Relaxed point defects in GeZr3Al6 (Cmmm)

Each is one defect in a periodic cell, named by the atoms that it adds and removes. Nearby atoms may have rearranged, and its site needn't be the most stable one. Unless it was free, the lattice is the bulk crystal's, which may come from another functional.

One Zr vacancy (Al54Ge9Zr26), relaxed in r2SCAN:
89
Lattice="11.7158 0 0 0 0 -11.9304 -5.8579 11.6304 0" pbc="T T T"
Al -1.769 4.762 -10.118
Al 1.769 4.762 -10.118
Al 3.905 6.876 -9.96
Al 7.811 6.876 -9.96
Al 0 6.977 -9.951
Al -1.98 9.272 -9.957
Al 1.98 9.272 -9.957
Zr 1.948 0.029 -9.938
Zr 5.858 0.009 -9.95
Zr 9.768 0.029 -9.938
Al 0 2.416 -9.931
Al 3.902 2.404 -9.944
Al 7.814 2.404 -9.944
Al 5.858 4.802 -9.948
Al 5.858 9.262 -9.929
Ge 3.907 0.001 -7.956
Ge 7.809 0.001 -7.956
Al 5.858 2.384 -7.958
Zr 3.867 4.579 -8.001
Zr 7.849 4.579 -8.001
Zr -1.941 7.046 -7.979
Zr 1.941 7.046 -7.979
Zr 5.858 7.06 -7.955
Al 0 9.278 -7.974
Ge 0 0.039 -7.947
Al 1.952 2.357 -7.94
Al 9.764 2.357 -7.94
Zr 0 4.574 -7.923
Al -3.898 9.278 -7.944
Al 3.898 9.278 -7.944
Zr 5.858 0.007 -5.965
Al 0 2.379 -5.965
Al 3.913 2.405 -5.965
Al 7.803 2.405 -5.965
Al -1.964 4.783 -5.965
Al 1.964 4.783 -5.965
Al 5.858 4.791 -5.965
Al 0 6.84 -5.965
Al 3.894 6.829 -5.965
Al 7.822 6.829 -5.965
Al -1.939 9.236 -5.965
Al 1.939 9.236 -5.965
Al 5.858 9.248 -5.965
Zr -3.899 11.62 -5.965
Zr 3.899 11.62 -5.965
Ge 0 0.039 -3.983
Ge 3.907 0.001 -3.975
Ge 7.809 0.001 -3.975
Al 1.952 2.357 -3.991
Al 5.858 2.384 -3.973
Al 9.764 2.357 -3.991
Zr 0 4.574 -4.008
Zr -1.941 7.046 -3.952
Zr 1.941 7.046 -3.952
Zr 5.858 7.06 -3.976
Al -3.898 9.278 -3.986
Al 0 9.278 -3.956
Al 3.898 9.278 -3.986
Zr 3.867 4.579 -3.93
Zr 7.849 4.579 -3.93
Zr 1.948 0.029 -1.993
Zr 5.858 0.009 -1.98
Zr 9.768 0.029 -1.993
Al 0 2.416 -2
Al 3.902 2.404 -1.986
Al 7.814 2.404 -1.986
Al 5.858 4.802 -1.982
Al 3.905 6.876 -1.97
Al 7.811 6.876 -1.97
Al 0 6.977 -1.979
Al -1.98 9.272 -1.973
Al 1.98 9.272 -1.973
Al 5.858 9.262 -2.002
Al -1.769 4.762 -1.813
Al 1.769 4.762 -1.813
Ge 0 0.108 0
Ge 3.894 0.084 0
Ge 7.822 0.084 0
Al 1.965 2.374 0
Al 5.858 2.38 0
Al 9.751 2.374 0
Zr 3.906 4.588 0
Zr 7.81 4.588 0
Zr -1.955 7.099 0
Zr 1.955 7.099 0
Zr 5.858 7.098 0
Al -3.92 9.326 0
Al 0 9.303 0
Al 3.92 9.326 0

One Al vacancy (Al53Ge9Zr27), relaxed in r2SCAN:
89
Lattice="11.7158 0 0 0 0 -11.9304 -5.8579 11.6304 0" pbc="T T T"
Zr 0 4.56 -11.891
Zr -1.903 7.046 -11.836
Zr 1.903 7.046 -11.836
Zr 5.858 0.029 -9.942
Al 0 2.331 -9.942
Al 3.915 2.381 -9.942
Al 7.801 2.381 -9.942
Al -1.995 4.627 -9.942
Al 1.995 4.627 -9.942
Al 5.858 4.818 -9.942
Al 3.931 6.83 -9.942
Al 7.785 6.83 -9.942
Al 5.858 9.241 -9.942
Al -1.995 9.299 -9.942
Al 1.995 9.299 -9.942
Zr -3.905 11.628 -9.942
Zr 3.905 11.628 -9.942
Zr 0 4.56 -7.993
Zr -1.903 7.046 -8.048
Zr 1.903 7.046 -8.048
Al 0 9.316 -7.953
Ge -1.954 11.6 -7.953
Ge 1.954 11.6 -7.953
Ge 0 0.003 -7.949
Al 1.959 2.348 -7.939
Al 9.757 2.348 -7.939
Al 5.858 2.354 -7.948
Zr 3.912 4.576 -7.946
Zr 7.803 4.576 -7.946
Zr 5.858 7.079 -7.945
Al -3.906 9.273 -7.941
Al 3.906 9.273 -7.941
Zr 1.951 0.007 -5.961
Zr 5.858 0.009 -5.966
Zr 9.764 0.007 -5.961
Al 0 2.395 -5.98
Al 3.908 2.393 -5.96
Al 7.808 2.393 -5.96
Al -1.941 4.807 -5.988
Al 1.941 4.807 -5.988
Al 5.858 4.823 -5.961
Al 0 6.834 -6.008
Al 3.877 6.847 -5.984
Al 7.839 6.847 -5.984
Al -1.954 9.244 -5.982
Al 1.954 9.244 -5.982
Al 5.858 9.256 -5.958
Ge 0 0.015 -3.977
Ge 3.905 0.003 -3.977
Ge 7.811 0.003 -3.977
Al 1.945 2.364 -3.977
Al 5.858 2.368 -3.977
Al 9.771 2.364 -3.977
Zr 0 4.584 -3.977
Zr 3.893 4.582 -3.977
Zr 7.823 4.582 -3.977
Zr -1.934 7.073 -3.977
Zr 1.934 7.073 -3.977
Zr 5.858 7.074 -3.977
Al -3.891 9.28 -3.977
Al 0 9.289 -3.977
Al 3.891 9.28 -3.977
Zr 1.951 0.007 -1.993
Zr 5.858 0.009 -1.988
Zr 9.764 0.007 -1.993
Al 0 2.395 -1.973
Al 3.908 2.393 -1.994
Al 7.808 2.393 -1.994
Al -1.941 4.807 -1.965
Al 1.941 4.807 -1.965
Al 5.858 4.823 -1.993
Al 3.877 6.847 -1.97
Al 7.839 6.847 -1.97
Al -1.954 9.244 -1.972
Al 1.954 9.244 -1.972
Al 5.858 9.256 -1.996
Al 0 6.834 -1.946
Ge 0 0.003 -0.005
Al 1.959 2.348 -0.015
Al 9.757 2.348 -0.015
Al 5.858 2.354 -0.006
Zr 3.912 4.576 -0.008
Zr 7.803 4.576 -0.008
Zr 5.858 7.079 -0.009
Al -3.906 9.273 -0.012
Al 0 9.316 0
Al 3.906 9.273 -0.012
Ge -1.954 11.6 -0.001
Ge 1.954 11.6 -0.001

One Ge vacancy (Al54Ge8Zr27), relaxed in r2SCAN:
89
Lattice="11.7158 0 0 0 0 -11.9304 -5.8579 11.6304 0" pbc="T T T"
Zr 5.858 0 -9.959
Zr 2.019 0 -9.869
Zr 9.696 0 -9.869
Al 0 2.327 -9.939
Al 3.914 2.394 -9.943
Al 7.801 2.394 -9.943
Al -1.951 4.765 -9.947
Al 1.951 4.765 -9.947
Al 5.858 4.79 -9.945
Al 0 6.84 -9.945
Al 3.907 6.865 -9.947
Al 7.809 6.865 -9.947
Al -1.943 9.236 -9.943
Al 1.943 9.236 -9.943
Al 5.858 9.303 -9.939
Ge 0 0 -8.005
Zr 0 4.569 -7.955
Zr 3.907 4.58 -7.955
Zr 7.809 4.58 -7.955
Zr -1.951 7.05 -7.955
Zr 1.951 7.05 -7.955
Zr 5.858 7.061 -7.955
Ge 3.916 0 -7.945
Ge 7.8 0 -7.945
Al 1.959 2.355 -7.946
Al 5.858 2.355 -7.95
Al 9.757 2.355 -7.946
Al -3.899 9.275 -7.946
Al 0 9.275 -7.95
Al 3.899 9.275 -7.946
Zr 1.941 0 -5.965
Zr 5.858 0 -5.965
Zr 9.775 0 -5.965
Al 0 2.388 -5.965
Al 3.907 2.389 -5.965
Al 7.809 2.389 -5.965
Al -1.954 4.771 -5.965
Al 1.954 4.771 -5.965
Al 5.858 4.776 -5.965
Al 0 6.855 -5.965
Al 3.904 6.86 -5.965
Al 7.811 6.86 -5.965
Al -1.951 9.241 -5.965
Al 1.951 9.241 -5.965
Al 5.858 9.243 -5.965
Ge 3.916 0 -3.985
Ge 7.8 0 -3.985
Al 1.959 2.355 -3.985
Al 5.858 2.355 -3.98
Al 9.757 2.355 -3.985
Zr 0 4.569 -3.975
Zr 3.907 4.58 -3.976
Zr 7.809 4.58 -3.976
Zr -1.951 7.05 -3.976
Zr 1.951 7.05 -3.976
Zr 5.858 7.061 -3.975
Al -3.899 9.275 -3.985
Al 0 9.275 -3.98
Al 3.899 9.275 -3.985
Ge 0 0 -3.925
Zr 2.019 0 -2.061
Zr 9.696 0 -2.061
Zr 5.858 0 -1.972
Al 0 2.327 -1.991
Al 3.914 2.394 -1.987
Al 7.801 2.394 -1.987
Al -1.951 4.765 -1.984
Al 1.951 4.765 -1.984
Al 5.858 4.79 -1.985
Al 0 6.84 -1.985
Al 3.907 6.865 -1.984
Al 7.809 6.865 -1.984
Al -1.943 9.236 -1.987
Al 1.943 9.236 -1.987
Al 5.858 9.303 -1.991
Ge 3.837 0 0
Ge 7.879 0 0
Al 1.957 2.289 0
Al 9.759 2.289 0
Al 5.858 2.352 0
Zr 0 4.535 0
Zr 3.907 4.575 0
Zr 7.809 4.575 0
Zr -1.951 7.055 0
Zr 1.951 7.055 0
Zr 5.858 7.095 0
Al -3.901 9.341 0
Al 0 9.278 0
Al 3.901 9.341 0
